Relaxed structures: I4/mmm Ba4As2O(001) on I-42d SiO2(100)

4 cells of Ba4As2O(001) on 3 of SiO2(100), with [1-10] along [001]; the film is strained by +0.9% and +0.5% in the plane and −0.2% along its normal. The learned potential PET-MAD placed the film on the substrate, for up to three pairs of terminations. DFT then relaxed up to 6 Å on each side of the interface, with the rest of the substrate held and the rest of the film rigid, and the same atoms of each slab alone.

The interface (24 As, 48 Ba, 108 O and 48 Si atoms), relaxed in r2SCAN+rVV10:
228
Lattice="0 7.2981 0 -14.6569 0 0 0 0 57.6" pbc="T T F"
O -10.569 0.757 6.708
O -5.684 0.757 6.708
O -0.798 0.757 6.708
O -13.589 2.741 7.383
O -8.704 2.741 7.383
O -3.818 2.741 7.383
Si -9.939 1.635 7.767
Si -5.054 1.635 7.767
Si -0.168 1.635 7.767
Si -12.487 3.279 8.346
Si -7.601 3.279 8.346
Si -2.716 3.279 8.346
O -11.031 2.753 8.495
O -6.146 2.753 8.495
O -1.26 2.753 8.495
O -14.115 1.015 9.144
O -9.229 1.015 9.144
O -4.343 1.015 9.144
O -12.794 4.591 9.166
O -7.909 4.591 9.166
O -3.023 4.591 9.166
O -10.913 6.358 9.823
O -6.028 6.358 9.823
O -1.142 6.358 9.823
Si -14.616 0.046 10.33
Si -9.73 0.046 10.33
Si -4.845 0.046 10.33
Si -12.168 5.525 10.375
Si -7.282 5.525 10.375
Si -2.396 5.525 10.375
O -13.365 6.47 10.866
O -8.48 6.47 10.866
O -3.594 6.47 10.866
O -10.299 0.913 11.571
O -5.414 0.913 11.571
O -0.528 0.913 11.571
O -11.689 4.554 11.563
O -6.803 4.554 11.563
O -1.917 4.554 11.563
O -13.435 2.737 12.269
O -8.55 2.737 12.269
O -3.664 2.737 12.269
Si -9.771 1.825 12.797
Si -4.886 1.825 12.797
Si 0 1.825 12.797
Si -12.214 3.649 12.797
Si -7.329 3.649 12.797
Si -2.443 3.649 12.797
O -10.993 2.737 13.324
O -6.107 2.737 13.324
O -1.221 2.737 13.324
O -14.13 0.912 14.018
O -9.244 0.912 14.018
O -4.359 0.912 14.018
O -12.741 4.561 14.018
O -7.856 4.561 14.018
O -2.97 4.561 14.018
O -10.993 6.386 14.712
O -6.107 6.386 14.712
O -1.221 6.386 14.712
Si -9.771 0 15.239
Si -4.886 0 15.239
Si 0 0 15.239
Si -12.214 5.474 15.239
Si -7.329 5.474 15.239
Si -2.443 5.474 15.239
O -13.435 6.386 15.767
O -8.55 6.386 15.767
O -3.664 6.386 15.767
O -10.299 0.912 16.461
O -5.413 0.912 16.461
O -0.527 0.912 16.461
O -11.687 4.561 16.461
O -6.801 4.561 16.461
O -1.916 4.561 16.461
O -13.435 2.737 17.155
O -8.55 2.737 17.155
O -3.664 2.737 17.155
Si -9.771 1.825 17.682
Si -4.886 1.825 17.682
Si 0 1.825 17.682
Si -12.214 3.649 17.682
Si -7.329 3.649 17.682
Si -2.443 3.649 17.682
O -10.993 2.737 18.209
O -6.107 2.737 18.209
O -1.221 2.737 18.209
O -14.13 0.912 18.904
O -9.244 0.912 18.904
O -4.359 0.912 18.904
O -12.741 4.561 18.904
O -7.856 4.561 18.904
O -2.97 4.561 18.904
O -10.993 6.386 19.598
O -6.107 6.386 19.598
O -1.221 6.386 19.598
Si -9.771 0 20.125
Si -4.886 0 20.125
Si 0 0 20.125
Si -12.214 5.474 20.125
Si -7.329 5.474 20.125
Si -2.443 5.474 20.125
O -8.542 6.384 20.644
O -13.434 6.377 20.655
O -3.662 6.38 20.663
O -1.873 4.444 21.219
O -11.6 4.501 21.243
O -6.825 4.491 21.297
O -5.424 0.819 21.428
O -0.502 0.911 21.357
O -10.221 0.84 21.462
O -3.485 2.416 21.971
O -13.288 2.617 22.009
O -8.387 2.51 22.235
Si -2.365 3.498 22.413
Si -12.151 3.656 22.495
Si -4.814 1.741 22.6
Si -14.546 1.769 22.583
Si -7.261 3.615 22.57
Si -9.74 1.742 22.722
O -1.075 2.789 23.07
O -10.87 2.853 23.105
O -5.902 2.862 23.072
O -3.107 4.446 23.494
O -12.761 4.676 23.557
O -7.819 4.571 23.736
O -14.087 0.941 23.872
O -4.437 1.046 24.025
O -1.268 6.384 23.965
O -9.445 1.063 24.175
O -6.178 6.49 24.53
Si -2.361 5.406 24.601
O -11.149 6.497 24.672
Si -12.358 5.447 24.966
Si -7.339 5.474 25.047
Si -0.251 7.282 25.048
Si -4.899 7.258 25.208
O -3.658 6.194 25.259
Si -9.935 0.012 25.423
O -13.73 6.159 25.392
O -8.7 6.223 25.474
Ba -4.635 3.394 25.741
O -1.915 4.446 25.79
Ba -9.632 3.455 25.896
O -11.942 4.275 25.959
Ba -14.357 3.158 26.227
O -6.908 4.441 26.167
As -5.447 0.703 27.341
As -10.323 0.837 27.53
Ba -2.483 5.98 27.811
As -3.36 1.794 28.227
As -14.334 5.095 28.708
Ba -12.289 7.064 30.04
Ba -8.668 6.984 30.441
Ba -1.405 3.156 30.468
Ba -4.942 7.142 30.631
Ba -8.788 3.239 30.65
Ba -5.015 3.376 30.668
Ba -12.44 3.482 30.654
O -3.219 5.24 30.709
O -10.389 5.205 30.912
Ba -1.139 6.907 30.904
O -14.06 1.516 30.951
O -6.888 1.561 31.006
As -10.488 1.524 32.87
As -3.16 1.524 32.87
As -14.153 5.173 32.87
As -6.824 5.173 32.87
Ba -14.155 1.526 33.554
Ba -6.827 1.526 33.554
Ba -10.491 5.175 33.554
Ba -3.163 5.175 33.554
Ba -10.492 1.526 36.129
Ba -3.163 1.526 36.129
Ba -14.156 5.176 36.129
Ba -6.827 5.176 36.129
As -14.158 1.525 36.814
As -6.83 1.525 36.814
As -10.494 5.174 36.814
As -3.165 5.174 36.814
O -10.49 1.527 39.142
O -3.161 1.527 39.142
Ba -12.322 3.351 39.142
Ba -8.658 3.35 39.142
Ba -4.994 3.351 39.142
Ba -1.329 3.35 39.142
O -14.154 5.176 39.142
O -6.826 5.176 39.142
Ba -12.322 6.999 39.142
Ba -8.658 7 39.142
Ba -4.993 6.999 39.142
Ba -1.33 7 39.142
As -14.153 1.524 41.471
As -6.824 1.524 41.471
As -10.488 5.173 41.471
As -3.16 5.173 41.471
Ba -10.491 1.526 42.155
Ba -3.163 1.526 42.155
Ba -14.155 5.175 42.155
Ba -6.827 5.175 42.155
Ba -14.156 1.526 44.73
Ba -6.827 1.526 44.73
Ba -10.492 5.176 44.73
Ba -3.163 5.176 44.73
As -10.494 1.525 45.415
As -3.165 1.525 45.415
As -14.158 5.174 45.415
As -6.83 5.174 45.415
Ba -12.315 3.348 47.89
Ba -4.987 3.348 47.89
Ba -8.659 3.351 47.89
Ba -1.33 3.351 47.89
Ba -12.323 7 47.89
Ba -8.651 6.997 47.89
Ba -4.994 7 47.89
Ba -1.322 6.997 47.89
O -14.148 1.527 48.285
O -6.819 1.527 48.285
O -10.483 5.176 48.285
O -3.155 5.176 48.285
As -10.484 1.512 50.12
As -3.155 1.512 50.12
As -14.148 5.162 50.12
As -6.819 5.162 50.12
Ba -14.157 1.543 50.847
Ba -6.828 1.543 50.847
Ba -10.493 5.192 50.847
Ba -3.164 5.192 50.847

The strained slab of I4/mmm Ba4As2O(001) alone (24 As, 48 Ba and 12 O atoms), relaxed in r2SCAN+rVV10:
84
Lattice="0 7.2981 0 -14.6569 0 0 0 0 38.4" pbc="T T F"
Ba -6.81 1.481 7.549
Ba -3.167 5.121 7.549
Ba -14.131 1.479 7.551
Ba -10.502 5.125 7.552
As -10.492 1.464 8.195
As -3.16 1.465 8.194
As -14.141 5.111 8.195
As -6.816 5.111 8.194
O -14.147 1.471 10.1
O -6.819 1.472 10.097
O -10.486 5.12 10.1
O -3.157 5.12 10.096
Ba -8.775 3.174 10.443
Ba -1.447 3.173 10.444
Ba -8.528 6.822 10.442
Ba -1.2 6.822 10.441
Ba -12.436 3.412 10.461
Ba -5.108 3.413 10.457
Ba -12.196 7.061 10.459
Ba -4.868 7.062 10.452
As -10.486 1.47 12.923
As -3.157 1.47 12.923
As -14.15 5.119 12.923
As -6.821 5.119 12.923
Ba -14.152 1.472 13.607
Ba -6.824 1.472 13.607
Ba -10.488 5.121 13.607
Ba -3.16 5.121 13.607
Ba -10.489 1.472 16.182
Ba -3.16 1.472 16.182
Ba -14.153 5.121 16.182
Ba -6.824 5.121 16.182
As -14.155 1.471 16.867
As -6.827 1.471 16.867
As -10.491 5.12 16.867
As -3.163 5.12 16.867
O -10.487 1.473 19.195
O -3.159 1.473 19.195
Ba -12.32 3.297 19.195
Ba -8.655 3.296 19.195
Ba -4.991 3.297 19.195
Ba -1.326 3.296 19.195
O -14.151 5.122 19.195
O -6.823 5.122 19.195
Ba -12.319 6.945 19.195
Ba -8.655 6.946 19.195
Ba -4.99 6.945 19.195
Ba -1.327 6.946 19.195
As -14.15 1.47 21.524
As -6.821 1.47 21.524
As -10.486 5.119 21.524
As -3.157 5.119 21.524
Ba -10.488 1.472 22.208
Ba -3.16 1.472 22.208
Ba -14.152 5.121 22.208
Ba -6.824 5.121 22.208
Ba -14.153 1.472 24.783
Ba -6.824 1.472 24.783
Ba -10.489 5.121 24.783
Ba -3.16 5.121 24.783
As -10.491 1.471 25.468
As -3.163 1.471 25.468
As -14.155 5.12 25.468
As -6.827 5.12 25.468
Ba -12.312 3.294 27.943
Ba -8.656 3.297 27.943
Ba -4.984 3.294 27.943
Ba -1.327 3.297 27.943
Ba -12.32 6.946 27.943
Ba -8.648 6.943 27.943
Ba -4.992 6.946 27.943
Ba -1.319 6.943 27.943
O -14.145 1.472 28.338
O -6.816 1.472 28.338
O -10.48 5.122 28.338
O -3.152 5.122 28.338
As -10.481 1.458 30.173
As -3.152 1.458 30.173
As -14.145 5.107 30.173
As -6.817 5.107 30.173
Ba -14.154 1.488 30.9
Ba -6.826 1.488 30.9
Ba -10.49 5.138 30.9
Ba -3.161 5.138 30.9
